Relaxed structures: I4/mcm Hf2Si(101) on P-3m1 SrMg2As2(10-11)

4 cells of Hf2Si(101) on 3 of SrMg2As2(10-11), with [1-1-1] along [1-10-1]; the film is strained by +1.0% and −0.1% in the plane and −0.1% along its normal. The learned potential PET-MAD placed the film on the substrate, for up to three pairs of terminations. DFT then relaxed up to 6 Å on each side of the interface, with the rest of the substrate held and the rest of the film rigid, and the same atoms of each slab alone.

The interface (36 As, 48 Hf, 36 Mg, 24 Si and 18 Sr atoms), relaxed in r2SCAN+rVV10:
162
Lattice="-6.603 -8.3142 0 6.603 -8.3142 0 0 0 44.8" pbc="T T F"
Mg -2.203 -12.337 7.012
Mg 2.199 -12.337 7.012
Mg -0.002 -4.022 7.012
As -4.403 -11.034 7.424
As -0.001 -11.034 7.424
As 4.401 -11.034 7.424
Sr -2.203 -8.696 7.691
Sr 2.199 -8.696 7.691
Sr -0.002 -0.382 7.691
As -4.404 -6.454 7.924
As -0.002 -6.454 7.924
As 4.4 -6.454 7.924
Mg -0.001 -13.527 8.762
Mg -2.202 -5.213 8.762
Mg 2.2 -5.213 8.762
Mg -4.402 -10.618 10.07
Mg -0.001 -10.618 10.07
Mg 4.401 -10.618 10.07
As -2.203 -9.298 10.818
As 2.199 -9.298 10.818
As -0.002 -0.984 10.818
Sr -4.404 -6.987 11.091
Sr -0.002 -6.987 11.091
Sr 4.4 -6.987 11.091
As -0.001 -13.004 11.36
As -2.202 -4.689 11.36
As 2.2 -4.689 11.36
Mg -2.201 -11.701 12.081
Mg 2.201 -11.701 12.081
Mg 0 -3.387 12.081
Mg -2.201 -8.849 13.469
Mg 2.201 -8.849 13.469
Mg 0 -0.535 13.469
As -4.402 -7.549 14.229
As 0 -7.549 14.229
As 4.402 -7.549 14.229
Sr 0 -13.558 14.469
Sr -2.201 -5.244 14.469
Sr 2.201 -5.244 14.469
As -2.201 -11.253 14.71
As 2.201 -11.253 14.71
As 0 -2.938 14.71
Mg -4.402 -9.953 15.469
Mg 0 -9.953 15.469
Mg 4.402 -9.953 15.469
Mg -4.402 -7.101 16.857
Mg 0 -7.101 16.857
Mg 4.402 -7.101 16.857
As 0 -14.116 17.617
As -2.201 -5.801 17.617
As 2.201 -5.801 17.617
Sr -2.201 -11.81 17.857
Sr 2.201 -11.81 17.857
Sr 0 -3.496 17.857
As -4.402 -9.505 18.097
As 0 -9.505 18.097
As 4.402 -9.505 18.097
Mg 0 -16.52 18.857
Mg -2.201 -8.205 18.857
Mg 2.201 -8.205 18.857
Mg 0 -13.667 20.245
Mg -2.201 -5.353 20.245
Mg 2.201 -5.353 20.245
As -2.199 -12.39 20.945
As -0.001 -3.995 20.96
As 2.181 -12.415 21.134
Sr -4.385 -10.037 21.22
Sr 0.042 -10.089 21.296
Sr 4.333 -10.082 21.273
As -2.194 -7.755 21.436
As 0.002 -16.102 21.489
As 2.195 -7.757 21.487
Mg -0.001 -6.431 22.061
Mg 4.418 -6.513 22.241
Mg -4.405 -6.49 22.342
Mg -2.073 -11.918 23.451
Mg -0.078 -3.45 23.564
Mg 2.027 -12.053 23.973
As -4.27 -10.538 24.415
As 4.258 -10.575 24.451
Sr -2.055 -8.216 24.467
As -0.102 -10.666 24.63
As -0.061 -5.861 24.575
Sr 0.028 -0.083 24.617
Sr 1.988 -8.31 24.682
As 4.506 -6.093 24.876
As -4.349 -6.189 25.119
Mg 2.217 -4.788 25.102
Mg -2.097 -4.551 25.878
Mg -1.838 -12.21 26.233
Hf 0.176 -14.18 27.069
Hf 3.659 -10.122 27.116
Hf -3.485 -9.923 27.147
Hf 0.224 -5.965 27.204
Si 2.378 -12.523 27.524
Si 5.762 -8.454 27.546
Si -1.009 -8.433 27.485
Si 2.367 -4.28 27.636
Hf 0.258 -10.864 27.7
Hf 3.562 -6.746 27.738
Hf -3.2 -6.813 27.838
Hf 0.168 -2.648 27.975
Hf 1.409 -8.393 29.02
Hf -1.862 -12.557 29.103
Hf -5.219 -8.438 29.141
Hf -1.926 -4.295 29.056
Si -0.888 -15.14 29.459
Si -4.19 -11.007 29.536
Si 2.41 -10.982 29.459
Si -0.93 -6.877 29.472
Hf 1.373 -13.552 29.831
Hf -1.958 -9.412 29.854
Hf 4.682 -9.397 29.883
Hf 1.347 -5.262 29.919
Hf 0.159 -10.963 31.123
Hf -3.151 -6.82 31.141
Hf 3.476 -6.821 31.122
Hf 0.158 -2.678 31.15
Si -0.878 -13.535 31.503
Si -4.188 -9.382 31.533
Si 2.409 -9.364 31.492
Si -0.908 -5.223 31.514
Hf 0.157 -16.075 31.895
Hf -3.132 -11.934 31.903
Hf 3.452 -11.921 31.885
Hf 0.16 -7.776 31.866
Hf 1.384 -13.525 33.137
Hf -1.918 -9.368 33.137
Hf 4.685 -9.368 33.137
Hf 1.384 -5.211 33.137
Si -0.878 -11.929 33.539
Si -4.18 -7.772 33.539
Si 2.423 -7.772 33.539
Si -0.878 -3.615 33.539
Hf 1.379 -10.332 33.91
Hf -1.923 -6.175 33.91
Hf 4.68 -6.175 33.91
Hf 1.379 -2.018 33.91
Hf 0.168 -16.066 35.189
Hf -3.133 -11.909 35.189
Hf 3.47 -11.909 35.189
Hf 0.168 -7.752 35.189
Si -0.872 -10.32 35.537
Si -4.173 -6.163 35.537
Si 2.43 -6.163 35.537
Si -0.872 -2.006 35.537
Hf 0.159 -12.887 35.974
Hf -3.142 -8.73 35.974
Hf 3.46 -8.73 35.974
Hf 0.159 -4.573 35.974
Hf 1.376 -10.392 37.115
Hf -1.926 -6.235 37.115
Hf 4.677 -6.235 37.115
Hf 1.376 -2.078 37.115
Si 2.489 -12.888 37.671
Si -0.813 -8.731 37.671
Si 5.79 -8.731 37.671
Si 2.489 -4.574 37.671
Hf -1.957 -11.253 37.818
Hf -5.259 -7.096 37.818
Hf 1.344 -7.096 37.818
Hf -1.957 -2.939 37.818

The strained slab of I4/mcm Hf2Si(101) alone (48 Hf and 24 Si atoms), relaxed in r2SCAN+rVV10:
72
Lattice="-6.603 -8.3142 0 6.603 -8.3142 0 0 0 24" pbc="T T F"
Hf 0.08 -14.172 6.7
Hf -3.221 -10.015 6.7
Hf 3.381 -10.014 6.7
Hf 0.08 -5.857 6.7
Si 2.362 -12.603 6.867
Si -0.939 -8.445 6.867
Si 5.663 -8.446 6.867
Si 2.362 -4.288 6.867
Hf 0.158 -10.958 7.398
Hf -3.144 -6.801 7.398
Hf 3.459 -6.801 7.398
Hf 0.158 -2.644 7.398
Hf -1.94 -12.602 8.537
Hf -5.242 -8.445 8.537
Hf 1.361 -8.445 8.537
Hf -1.94 -4.288 8.537
Si -0.925 -15.179 8.978
Si -4.227 -11.022 8.978
Si 2.376 -11.022 8.978
Si -0.925 -6.865 8.978
Hf 1.329 -13.579 9.322
Hf -1.972 -9.422 9.322
Hf 4.631 -9.422 9.322
Hf 1.329 -5.265 9.322
Hf 0.13 -10.992 10.617
Hf -3.171 -6.834 10.617
Hf 3.432 -6.834 10.617
Hf 0.13 -2.677 10.617
Si -0.918 -13.556 10.977
Si -4.219 -9.399 10.977
Si 2.384 -9.399 10.977
Si -0.918 -5.242 10.977
Hf 0.134 -16.098 11.367
Hf -3.167 -11.941 11.367
Hf 3.436 -11.941 11.367
Hf 0.134 -7.784 11.367
Hf 1.358 -13.543 12.614
Hf -1.943 -9.386 12.614
Hf 4.66 -9.386 12.614
Hf 1.358 -5.229 12.614
Si -0.904 -11.946 13.016
Si -4.205 -7.789 13.016
Si 2.398 -7.789 13.016
Si -0.904 -3.632 13.016
Hf 1.353 -10.35 13.386
Hf -1.948 -6.193 13.386
Hf 4.655 -6.193 13.386
Hf 1.353 -2.036 13.386
Hf 0.143 -16.084 14.666
Hf -3.159 -11.927 14.666
Hf 3.444 -11.927 14.666
Hf 0.143 -7.77 14.666
Si -0.897 -10.338 15.014
Si -4.199 -6.181 15.014
Si 2.404 -6.181 15.014
Si -0.897 -2.023 15.014
Hf 0.133 -12.904 15.45
Hf -3.168 -8.747 15.45
Hf 3.435 -8.747 15.45
Hf 0.133 -4.59 15.45
Hf 1.35 -10.41 16.592
Hf -1.951 -6.253 16.592
Hf 4.652 -6.253 16.592
Hf 1.35 -2.095 16.592
Si 2.463 -12.906 17.148
Si -0.839 -8.749 17.148
Si 5.764 -8.749 17.148
Si 2.463 -4.592 17.148
Hf -1.983 -11.271 17.295
Hf -5.285 -7.114 17.295
Hf 1.318 -7.114 17.295
Hf -1.983 -2.956 17.295
